Relaxed structures from a DFT study of Mg on Al's site in AlN (P63mc)

They can include metastable forms, forms that only their symmetry keeps from distorting, and reference structures, such as a clean host or a free molecule. Many lattices were held, and may come from another functional. Learned potentials proposed many of the starting structures, and made any amorphous part.

A supercell with the defect (79 Al, 1 Mg and 80 N atoms, net moment 1 μB), relaxed in HSE06:
160
Lattice="-12.4285 0 0 6.2142 -5.3817 9.9579 -1.5536 13.4542 0" pbc="T T T"
Al -7.757 4.493 0.001
Al -4.663 4.482 0.002
Al -9.313 7.163 0
Al -6.212 7.176 0
Al -3.117 7.165 0.001
N -7.754 -0.895 1.9
N -4.66 -0.892 1.901
N -1.566 -0.894 1.9
N -9.311 1.806 1.9
N -6.212 1.795 1.899
N -3.109 1.797 1.899
N -0.009 1.806 1.9
N -10.875 4.483 1.898
N -7.76 4.489 1.903
N -4.662 4.484 1.903
N -1.559 4.489 1.9
N -9.316 7.165 1.902
N -6.212 7.175 1.902
N -3.112 7.168 1.903
N -0.001 7.171 1.899
N -10.869 9.85 1.899
N -7.765 9.865 1.901
N -4.662 9.866 1.901
N -1.559 9.851 1.899
N -10.874 -0.897 2.108
Al -7.763 0.9 2.487
Al -4.66 0.9 2.489
Al -1.558 0.901 2.486
Al -10.875 0.973 2.494
Al -9.315 3.601 2.487
Al -6.212 3.587 2.49
Al -3.109 3.59 2.49
Al -0.006 3.601 2.488
Al -10.875 6.277 2.487
Al -7.761 6.28 2.497
Al -4.665 6.276 2.497
Al -1.556 6.279 2.489
Al -9.313 8.957 2.486
Al -6.213 8.966 2.494
Al -3.116 8.958 2.487
Al 0 8.963 2.486
Al -10.81 11.621 2.494
Al -1.618 11.622 2.495
Al -7.757 11.66 2.488
Al -4.671 11.66 2.488
N -9.319 -1.795 4.389
N -6.213 -1.793 4.387
N -3.108 -1.792 4.387
N -0.003 -1.796 4.39
N -7.767 0.899 4.387
N -4.661 0.898 4.39
N -1.554 0.899 4.387
N 1.553 0.901 4.39
N -9.322 3.59 4.387
N -6.214 3.586 4.388
N -3.106 3.588 4.389
N -0.001 3.591 4.389
N -7.763 6.281 4.399
N -4.665 6.28 4.399
N -1.554 6.279 4.388
N 1.553 6.278 4.386
N -9.321 8.969 4.385
N -6.214 8.967 4.397
N -3.107 8.969 4.386
N 0 8.969 4.387
Al -7.76 -0.892 4.98
Al -4.661 -0.897 4.98
Al -1.561 -0.891 4.98
Al 1.553 -0.897 4.975
Al -9.313 1.8 4.98
Al -6.212 1.795 4.98
Al -3.109 1.795 4.979
Al -0.009 1.8 4.98
Al -7.766 4.483 4.979
Al -4.661 4.482 4.98
Al -1.556 4.487 4.98
Al 1.554 4.487 4.98
Al -9.322 7.175 4.978
Al -6.214 7.176 5.007
Al -3.107 7.175 4.979
Al 0 7.173 4.977
Al -7.769 9.867 4.978
Al -4.66 9.867 4.978
Al -1.554 9.856 4.981
Al 1.554 9.856 4.98
N -6.222 -3.581 6.872
N -3.099 -3.581 6.872
N 0.001 -3.587 6.877
N 3.106 -3.586 6.877
N -7.772 -0.895 6.875
N -4.66 -0.898 6.879
N -1.549 -0.895 6.875
N 1.553 -0.898 6.872
N -6.215 1.79 6.879
N -3.105 1.789 6.877
N 0.002 1.794 6.876
N 3.104 1.79 6.875
N -7.77 4.473 6.873
N -4.658 4.473 6.874
N -1.553 4.484 6.88
N 1.554 4.485 6.879
N -9.33 7.179 6.872
N -6.214 7.176 6.922
N -3.099 7.179 6.873
N 0 7.177 6.874
Al -6.217 -1.79 7.469
Al -3.104 -1.79 7.47
Al 0.001 -1.794 7.468
Al 3.106 -1.793 7.467
Al -7.769 0.899 7.469
Al -4.66 0.897 7.469
Al -1.551 0.897 7.469
Al 1.552 0.895 7.468
Al -6.214 3.587 7.469
Al -3.104 3.582 7.471
Al 0.001 3.589 7.47
Al 3.104 3.584 7.471
Al -7.79 6.265 7.478
Al -4.638 6.265 7.479
Al -1.55 6.279 7.47
Al 1.55 6.28 7.47
Al -6.214 8.997 7.478
Al -3.108 8.969 7.469
Al 0 8.969 7.468
Al 3.108 8.97 7.468
N -1.551 -4.482 9.371
N 1.554 -4.481 9.367
N 4.657 -4.481 9.37
N -4.661 -4.343 9.351
N -6.229 -1.765 9.367
N -3.091 -1.765 9.368
N 0.003 -1.794 9.367
N 3.104 -1.791 9.367
N -4.66 0.899 9.369
N -1.544 0.897 9.367
N 1.549 0.889 9.367
N 4.655 0.902 9.368
N -6.215 3.584 9.37
N -3.09 3.561 9.37
N 0.002 3.584 9.368
N 3.089 3.563 9.369
N -7.886 6.209 9.351
N -4.544 6.209 9.352
N -1.531 6.277 9.368
N 1.532 6.278 9.368
Mg -6.215 7.177 9.819
Al -6.22 -3.56 9.948
Al -3.102 -3.561 9.949
Al -4.641 4.466 9.948
Al 4.641 4.467 9.948
Al -3.086 7.167 9.948
Al 3.086 7.168 9.948
Al 0.001 -3.587 9.955
Al 3.106 -3.585 9.955
Al -4.661 -0.895 9.952
Al 4.652 -0.887 9.957
Al -6.215 1.792 9.954
Al -1.551 4.482 9.953
Al 1.551 4.485 9.954
Al 0 7.179 9.957
